Relaxed surfaces of PtIn (P63/mmc)

Miller indices refer to the conventional cell with roughly a = 4.1 Å, c = 5.6 Å. A slab's termination, or an adsorbate's site, needn't be the most stable one. Unless it was free, the lattice is the bulk crystal's, which may come from another functional.

A (10-10) slab with O added as an adsorbate (In12OPt12), relaxed in r2SCAN with the first 14 atoms held:
25
Lattice="4.1037 5.5763 0 -4.1037 5.5763 0 0 0 23.817" pbc="T T F"
In 0 4.182 6.2
In 0 9.759 6.2
Pt -2.052 5.619 7.116
Pt 2.052 5.619 7.116
Pt -2.052 8.321 7.116
Pt 2.052 8.321 7.116
In 0 1.394 8.301
In 0 6.97 8.301
In -2.052 4.182 9.449
In 2.052 4.182 9.449
Pt 0 0 10.659
Pt 0 2.788 10.659
Pt 0 5.576 10.659
Pt 0 8.364 10.659
In -2.052 6.932 11.85
In 2.052 6.984 11.939
In -0.069 4.23 13.022
In 0.069 9.806 13.022
Pt 2.052 2.953 13.999
Pt -2.052 5.578 14.188
Pt -2.052 2.814 14.342
Pt 2.052 5.64 14.311
In 0.137 1.562 15.4
In -0.137 7.139 15.4
O -2.052 6.518 16.223

A (10-10) slab with O added as an adsorbate (In12OPt12), relaxed in r2SCAN with the first 14 atoms held:
25
Lattice="4.1037 5.5763 0 -4.1037 5.5763 0 0 0 23.817" pbc="T T F"
In 0 4.182 6.2
In 0 9.759 6.2
Pt -2.052 5.619 7.116
Pt 2.052 5.619 7.116
Pt -2.052 8.321 7.116
Pt 2.052 8.321 7.116
In 0 1.394 8.301
In 0 6.97 8.301
In -2.052 4.182 9.449
In 2.052 4.182 9.449
Pt 0 0 10.659
Pt 0 2.788 10.659
Pt 0 5.576 10.659
Pt 0 8.364 10.659
In 2.052 6.97 11.814
In -2.052 6.97 11.982
In 0 4.182 13
In 0 9.759 13
Pt -2.052 2.791 14.15
Pt 2.052 5.574 14.15
Pt 2.052 2.94 14.339
Pt -2.052 5.424 14.339
In -0.071 1.394 15.311
In 0.071 6.97 15.311
O -2.052 6.97 15.922

A (10-10) slab with O added as an adsorbate (In12OPt12), relaxed in r2SCAN with the first 14 atoms held:
25
Lattice="4.1037 5.5763 0 -4.1037 5.5763 0 0 0 23.817" pbc="T T F"
In 0 4.182 6.2
In 0 9.759 6.2
Pt -2.052 5.619 7.116
Pt 2.052 5.619 7.116
Pt -2.052 8.321 7.116
Pt 2.052 8.321 7.116
In 0 1.394 8.301
In 0 6.97 8.301
In -2.052 4.182 9.449
In 2.052 4.182 9.449
Pt 0 0 10.659
Pt 0 2.788 10.659
Pt 0 5.576 10.659
Pt 0 8.364 10.659
In -2.045 6.918 11.93
In 2.05 6.978 11.86
In 0.067 4.193 13.035
In 0.147 9.829 13.002
Pt -2.002 2.812 14.201
Pt 2.153 5.564 14.188
Pt -1.889 8.455 14.171
Pt -1.994 5.538 14.323
In 0.105 1.514 15.096
In 0.176 7.089 15.394
O -0.939 5.57 16.082

A (10-10) slab with OH added as an adsorbate (HIn12OPt12), relaxed in r2SCAN with the first 14 atoms held:
26
Lattice="4.1037 5.5763 0 -4.1037 5.5763 0 0 0 23.817" pbc="T T F"
In 0 4.182 6.2
In 0 9.759 6.2
Pt -2.052 5.619 7.116
Pt 2.052 5.619 7.116
Pt -2.052 8.321 7.116
Pt 2.052 8.321 7.116
In 0 1.394 8.301
In 0 6.97 8.301
In -2.052 4.182 9.449
In 2.052 4.182 9.449
Pt 0 0 10.659
Pt 0 2.788 10.659
Pt 0 5.576 10.659
Pt 0 8.364 10.659
In -2.044 6.97 11.855
In 2.044 6.97 11.863
In 0.001 4.178 13.027
In 0.001 9.761 13.025
Pt -2.027 5.547 14.17
Pt 2.029 5.549 14.185
Pt -2.023 8.393 14.172
Pt 2.025 8.391 14.187
In 0.009 1.397 15.114
In -0.006 6.969 15.36
O -0.225 6.928 17.357
H 0.601 6.897 17.848

A (10-10) slab with OH added as an adsorbate (HIn12OPt12), relaxed in r2SCAN with the first 14 atoms held:
26
Lattice="4.1037 5.5763 0 -4.1037 5.5763 0 0 0 23.817" pbc="T T F"
In 0 4.182 6.2
In 0 9.759 6.2
Pt -2.052 5.619 7.116
Pt 2.052 5.619 7.116
Pt -2.052 8.321 7.116
Pt 2.052 8.321 7.116
In 0 1.394 8.301
In 0 6.97 8.301
In -2.052 4.182 9.449
In 2.052 4.182 9.449
Pt 0 0 10.659
Pt 0 2.788 10.659
Pt 0 5.576 10.659
Pt 0 8.364 10.659
In -2.052 6.969 11.762
In 2.052 6.971 11.944
In -0.003 4.183 13.039
In 0.003 9.759 13.039
Pt 2.052 2.827 14.023
Pt -2.052 5.543 14.025
Pt 2.052 5.581 14.313
Pt 2.052 8.362 14.314
In 0.171 1.397 15.352
In -0.171 6.973 15.352
O -2.052 6.945 16.728
H -2.052 6.822 17.687
